Relaxed structures: Fm-3m Al(110) on P6/mmm YSi2(11-20)

10 cells of Al(110) on 4 of YSi2(11-20), with [001] along [0001]; the film is strained by +0.2% and −0.1% in the plane and +0.2% along its normal. The learned potential PET-MAD placed the film on the substrate, for up to three pairs of terminations. DFT then relaxed up to 6 Å on each side of the interface, with the rest of the substrate held and the rest of the film rigid, and the same atoms of each slab alone.

The interface (Al90Si48Y24), relaxed in r2SCAN+rVV10:
162
Lattice="7.9507 0 0 0 14.0875 0 0 0 38.4" pbc="T T F"
Si 1.987 1.231 7.372
Si 5.962 1.231 7.372
Si 1.985 5.827 7.376
Si 5.96 5.827 7.376
Si 1.987 8.275 7.372
Si 5.962 8.275 7.372
Si 1.985 12.871 7.376
Si 5.96 12.871 7.376
Y 3.971 3.533 7.641
Y 7.946 3.533 7.641
Y 3.971 10.577 7.641
Y 7.946 10.577 7.641
Y 3.972 0.005 9.431
Y 7.948 0.005 9.431
Y 3.972 7.049 9.431
Y 7.948 7.049 9.431
Si 1.985 2.324 9.456
Si 5.961 2.324 9.456
Si 1.983 4.73 9.459
Si 5.959 4.73 9.459
Si 1.985 9.368 9.456
Si 5.961 9.368 9.456
Si 1.983 11.773 9.459
Si 5.959 11.773 9.459
Si 1.986 1.167 11.475
Si 5.962 1.167 11.475
Y 3.973 3.525 11.486
Y 7.949 3.525 11.486
Si 1.991 5.884 11.477
Si 5.966 5.884 11.477
Si 1.986 8.21 11.475
Si 5.962 8.21 11.475
Y 3.973 10.569 11.486
Y 7.949 10.569 11.486
Si 1.991 12.928 11.477
Si 5.966 12.928 11.477
Si 1.988 2.364 13.447
Si 5.963 2.364 13.447
Si 1.986 4.679 13.447
Si 5.962 4.679 13.447
Y 0.001 7.071 13.453
Y 3.976 7.071 13.453
Si 1.988 9.405 13.514
Si 5.964 9.405 13.514
Si 1.987 11.727 13.514
Si 5.962 11.727 13.514
Y 0.001 14.062 13.453
Y 3.976 14.062 13.453
Si 1.989 1.137 15.43
Si 5.964 1.137 15.43
Y 0 3.521 15.406
Y 3.976 3.521 15.406
Si 1.989 5.904 15.43
Si 5.965 5.904 15.43
Si 1.989 8.255 15.559
Si 5.964 8.255 15.559
Y 0.001 10.564 15.568
Y 3.977 10.564 15.567
Si 1.99 12.874 15.559
Si 5.965 12.874 15.559
Y 0.002 0.063 17.428
Y 3.978 0.063 17.428
Si 1.988 2.353 17.41
Si 5.963 2.353 17.41
Si 1.988 4.687 17.41
Si 5.963 4.687 17.41
Y 0.002 6.976 17.427
Y 3.977 6.976 17.427
Si 1.989 9.356 17.691
Si 5.965 9.356 17.691
Si 1.988 11.768 17.689
Si 5.963 11.768 17.689
Al 1.997 7.841 19.848
Al 5.973 7.841 19.848
Al 1.997 13.273 19.847
Al 5.973 13.273 19.847
Al 2 2.042 19.863
Al 5.976 2.042 19.863
Al 2 4.984 19.865
Al 5.976 4.984 19.865
Al 1.999 10.558 20.034
Al 5.974 10.558 20.034
Al 0.012 0.664 21.128
Al 3.987 0.664 21.128
Al 0.012 6.362 21.129
Al 3.987 6.362 21.129
Al 0.013 3.513 21.206
Al 3.988 3.513 21.206
Al 0.011 9.144 21.274
Al 3.987 9.144 21.274
Al 0.011 11.97 21.274
Al 3.987 11.97 21.274
Al 2.001 2.101 22.679
Al 5.976 2.101 22.679
Al 2.001 4.923 22.68
Al 5.976 4.923 22.68
Al 2 7.708 22.699
Al 5.976 7.708 22.699
Al 2 13.403 22.699
Al 5.976 13.403 22.699
Al 2 10.556 22.779
Al 5.975 10.556 22.779
Al 0.013 0.704 24.11
Al 3.989 0.704 24.11
Al 0.013 3.512 24.108
Al 3.988 3.512 24.108
Al 0.013 6.32 24.11
Al 3.989 6.32 24.11
Al 0.013 9.134 24.13
Al 3.988 9.134 24.13
Al 0.013 11.977 24.13
Al 3.988 11.977 24.13
Al 2 2.103 25.564
Al 5.976 2.103 25.564
Al 2 4.921 25.564
Al 5.976 4.921 25.564
Al 2 7.738 25.564
Al 5.976 7.738 25.564
Al 2 10.556 25.564
Al 5.976 10.556 25.564
Al 2 13.373 25.564
Al 5.976 13.373 25.564
Al 0.012 0.692 27.003
Al 3.987 0.692 27.003
Al 0.012 3.509 27.003
Al 3.987 3.509 27.003
Al 0.012 6.327 27.003
Al 3.987 6.327 27.003
Al 0.012 9.144 27.003
Al 3.987 9.144 27.003
Al 0.012 11.962 27.003
Al 3.987 11.962 27.003
Al 2 2.098 28.373
Al 5.976 2.098 28.373
Al 2 4.915 28.373
Al 5.976 4.915 28.373
Al 2 7.733 28.373
Al 5.976 7.733 28.373
Al 2 10.55 28.373
Al 5.976 10.55 28.373
Al 2 13.368 28.373
Al 5.976 13.368 28.373
Al 0.013 0.682 29.848
Al 3.988 0.682 29.848
Al 0.013 3.5 29.848
Al 3.988 3.5 29.848
Al 0.013 6.317 29.848
Al 3.988 6.317 29.848
Al 0.013 9.135 29.848
Al 3.988 9.135 29.848
Al 0.013 11.952 29.848
Al 3.988 11.952 29.848
Al 2.002 2.089 31.167
Al 5.977 2.089 31.167
Al 2.002 4.906 31.167
Al 5.977 4.906 31.167
Al 2.002 7.724 31.167
Al 5.977 7.724 31.167
Al 2.002 10.541 31.167
Al 5.977 10.541 31.167
Al 2.002 13.359 31.167
Al 5.977 13.359 31.167

The strained slab of Fm-3m Al(110) alone (Al90), relaxed in r2SCAN+rVV10:
90
Lattice="7.9507 0 0 0 14.0875 0 0 0 25.6" pbc="T T F"
Al 2.007 2.103 7.159
Al 5.982 2.103 7.159
Al 2.007 4.92 7.159
Al 5.982 4.92 7.159
Al 2.007 7.738 7.159
Al 5.982 7.738 7.159
Al 2.007 10.555 7.158
Al 5.982 10.555 7.158
Al 2.007 13.373 7.159
Al 5.982 13.373 7.159
Al 0.019 0.695 8.473
Al 3.994 0.695 8.473
Al 0.019 3.512 8.473
Al 3.994 3.512 8.473
Al 0.019 6.33 8.473
Al 3.994 6.33 8.473
Al 0.019 9.147 8.473
Al 3.994 9.147 8.473
Al 0.019 11.965 8.473
Al 3.994 11.965 8.473
Al 2.007 2.105 9.948
Al 5.982 2.105 9.948
Al 2.007 4.923 9.948
Al 5.982 4.923 9.948
Al 2.007 7.74 9.948
Al 5.982 7.74 9.948
Al 2.007 10.558 9.947
Al 5.982 10.557 9.947
Al 2.007 13.375 9.948
Al 5.982 13.375 9.948
Al 0.019 0.699 11.347
Al 3.995 0.699 11.347
Al 0.02 3.516 11.347
Al 3.995 3.516 11.347
Al 0.019 6.334 11.347
Al 3.995 6.334 11.347
Al 0.019 9.151 11.347
Al 3.995 9.151 11.347
Al 0.019 11.969 11.347
Al 3.995 11.969 11.347
Al 2.007 2.111 12.791
Al 5.983 2.111 12.791
Al 2.007 4.929 12.791
Al 5.983 4.929 12.791
Al 2.007 7.746 12.791
Al 5.983 7.746 12.791
Al 2.007 10.563 12.791
Al 5.983 10.563 12.791
Al 2.007 13.381 12.791
Al 5.983 13.381 12.791
Al 0.018 0.7 14.229
Al 3.994 0.7 14.229
Al 0.018 3.517 14.229
Al 3.994 3.517 14.229
Al 0.018 6.335 14.229
Al 3.994 6.335 14.229
Al 0.018 9.152 14.229
Al 3.994 9.152 14.229
Al 0.018 11.97 14.229
Al 3.994 11.97 14.229
Al 2.007 2.106 15.6
Al 5.982 2.106 15.6
Al 2.007 4.923 15.6
Al 5.982 4.923 15.6
Al 2.007 7.741 15.6
Al 5.982 7.741 15.6
Al 2.007 10.558 15.6
Al 5.982 10.558 15.6
Al 2.007 13.376 15.6
Al 5.982 13.376 15.6
Al 0.02 0.69 17.075
Al 3.995 0.69 17.075
Al 0.02 3.508 17.075
Al 3.995 3.508 17.075
Al 0.02 6.325 17.075
Al 3.995 6.325 17.075
Al 0.02 9.143 17.075
Al 3.995 9.143 17.075
Al 0.02 11.96 17.075
Al 3.995 11.96 17.075
Al 2.009 2.097 18.393
Al 5.984 2.097 18.393
Al 2.009 4.914 18.393
Al 5.984 4.914 18.393
Al 2.009 7.732 18.393
Al 5.984 7.732 18.393
Al 2.009 10.549 18.393
Al 5.984 10.549 18.393
Al 2.009 13.367 18.393
Al 5.984 13.367 18.393
